Relaxed point defects in ZrSe2 (P-3m1)

Each is one defect in a periodic cell, named by the atoms that it adds and removes. Nearby atoms may have rearranged, and its site needn't be the most stable one. Unless it was free, the lattice is the bulk crystal's, which may come from another functional.

One interstitial N atom (NSe36Zr18, charge -3), loosely relaxed in r2SCAN+rVV10:
55
Lattice="11.3648 0 0 5.6824 9.8422 0 0 0 12.3665" pbc="T T T"
Zr 11.364 0.005 1.109
Se 3.833 2.218 1.516
Se 7.546 2.218 1.514
Se 5.692 5.431 1.513
Se 9.486 5.482 1.526
Se 13.246 5.484 1.543
Se 11.369 8.731 1.555
Se 11.387 2.602 1.696
Se 14.807 8.547 1.698
Se 7.937 8.567 1.689
N 11.365 0.007 3.088
Se 2.248 1.295 4.48
Se 9.112 1.278 4.484
Se 5.665 7.245 4.481
Se 5.681 1.116 4.621
Se 3.805 4.362 4.632
Se 7.566 4.368 4.647
Se 11.357 4.417 4.666
Se 9.503 7.626 4.662
Se 13.222 7.631 4.66
Zr 0.004 0.001 5.066
Zr 1.893 3.274 6.208
Zr 5.678 3.272 6.197
Zr 9.469 3.251 6.206
Zr 7.546 6.581 6.206
Zr 15.152 6.581 6.215
Zr 9.461 9.838 6.203
Zr 13.266 9.834 6.21
Zr 11.358 6.557 6.261
Se 11.369 1.989 7.467
Se 15.305 8.841 7.494
Se 7.41 8.854 7.469
Se 3.785 2.185 7.8
Se 7.575 2.187 7.801
Se 5.683 5.464 7.797
Se 9.455 5.457 7.776
Se 13.273 5.451 7.791
Se 11.357 8.769 7.792
Se 11.369 4.38 10.748
Se 9.477 7.661 10.746
Se 13.265 7.659 10.74
Se 5.697 1.079 10.755
Se 3.778 4.395 10.751
Se 7.598 4.387 10.763
Se 1.74 1.003 11.051
Se 9.641 0.992 11.077
Se 5.681 7.856 11.077
Zr 3.783 0.015 12.334
Zr 7.591 0.003 12.342
Zr 1.901 3.264 12.328
Zr 5.696 3.291 12.281
Zr 9.506 3.266 12.34
Zr 3.794 6.571 12.333
Zr 7.58 6.59 12.334
Zr 11.377 6.575 12.345

One interstitial N atom (NSe36Zr18, charge -1), loosely relaxed in r2SCAN+rVV10:
55
Lattice="11.3648 0 0 5.6824 9.8422 0 0 0 12.3665" pbc="T T T"
Zr 7.601 0.005 0.048
Zr 11.408 0.218 0.198
Zr 9.691 3.196 0.201
N 11.682 2.358 0.65
Se 3.732 2.243 1.439
Se 13.282 5.37 1.445
Se 5.704 5.467 1.528
Se 7.485 2.178 1.579
Se 9.538 5.474 1.594
Se 11.361 8.729 1.554
Se 15.112 8.652 1.571
Se 7.625 8.766 1.579
Se 10.831 1.863 2.254
Se 3.764 4.376 4.634
Se 7.571 4.368 4.641
Se 5.659 7.681 4.628
Se 9.457 7.662 4.619
Se 13.239 7.668 4.644
Se 1.88 1.099 4.663
Se 5.668 1.093 4.655
Se 9.417 1.075 4.715
Se 11.347 4.374 4.665
Zr 5.665 3.293 6.202
Zr 9.449 3.293 6.249
Zr 13.247 3.281 6.227
Zr 7.562 6.572 6.174
Zr 11.348 6.567 6.192
Zr 15.146 6.562 6.188
Zr 5.683 9.832 6.248
Zr 9.456 9.837 6.205
Zr 13.203 9.818 6.269
Se 3.783 2.18 7.765
Se 7.55 2.194 7.787
Se 11.349 2.189 7.791
Se 5.677 5.481 7.758
Se 9.444 5.49 7.76
Se 13.246 5.484 7.758
Se 7.576 8.736 7.774
Se 11.324 8.739 7.8
Se 15.139 8.745 7.783
Se 1.943 0.979 10.682
Se 3.914 4.424 10.677
Se 11.295 4.454 10.674
Se 5.731 1.078 10.783
Se 9.493 7.659 10.802
Se 13.276 7.682 10.783
Se 9.488 1.097 10.88
Se 7.712 4.341 10.858
Se 5.742 7.755 10.875
Zr 13.236 3.269 12.034
Zr 3.803 0.031 12.347
Zr 5.732 3.294 12.289
Zr 7.586 6.544 12.338
Zr 11.394 6.548 12.349
Zr 3.818 6.574 12.296

One interstitial N atom (NSe36Zr18, charge -2, atomic moments summing to 0.7 μB), relaxed in r2SCAN+rVV10:
55
Lattice="11.3648 0 0 5.6824 9.8422 0 0 0 12.3665" pbc="T T T"
Zr 7.638 0.058 0
Zr 0.053 0.036 1.008
Se 3.878 2.245 1.529
Se 7.597 2.256 1.534
Se 5.747 5.463 1.532
Se 9.522 5.502 1.532
Se 13.291 5.512 1.548
Se 11.421 8.755 1.555
Se 11.441 2.6 1.709
Se 7.965 8.614 1.704
Se 14.902 8.606 1.76
N 0.002 0.001 3.088
Se 2.149 1.24 4.416
Se 9.086 1.234 4.472
Se 5.609 7.246 4.471
Se 5.63 1.09 4.622
Se 3.76 4.334 4.626
Se 7.529 4.345 4.646
Se 11.305 4.382 4.645
Se 9.455 7.59 4.639
Se 13.173 7.601 4.648
Zr 16.997 9.81 5.168
Zr 5.608 3.239 6.198
Zr 9.409 3.236 6.22
Zr 13.189 3.256 6.182
Zr 7.505 6.541 6.214
Zr 11.309 6.525 6.237
Zr 15.1 6.561 6.219
Zr 9.413 9.787 6.175
Zr 13.231 9.798 6.209
Se 11.329 1.946 7.452
Se 7.348 8.841 7.457
Se 15.264 8.816 7.516
Se 3.723 2.14 7.775
Se 7.528 2.152 7.794
Se 5.636 5.444 7.793
Se 9.402 5.428 7.786
Se 13.224 5.412 7.775
Se 11.301 8.74 7.772
Se 11.418 4.402 10.748
Se 9.523 7.695 10.748
Se 5.751 1.106 10.769
Se 3.825 4.434 10.769
Se 7.65 4.417 10.757
Se 13.329 7.702 10.769
Se 1.786 1.028 11.029
Se 9.702 1.007 11.087
Se 5.723 7.903 11.09
Zr 3.822 0.049 12.334
Zr 1.949 3.283 12.325
Zr 5.741 3.32 12.305
Zr 9.549 3.307 12.33
Zr 7.642 6.611 12.323
Zr 11.441 6.607 12.345
Zr 3.865 6.589 12.361
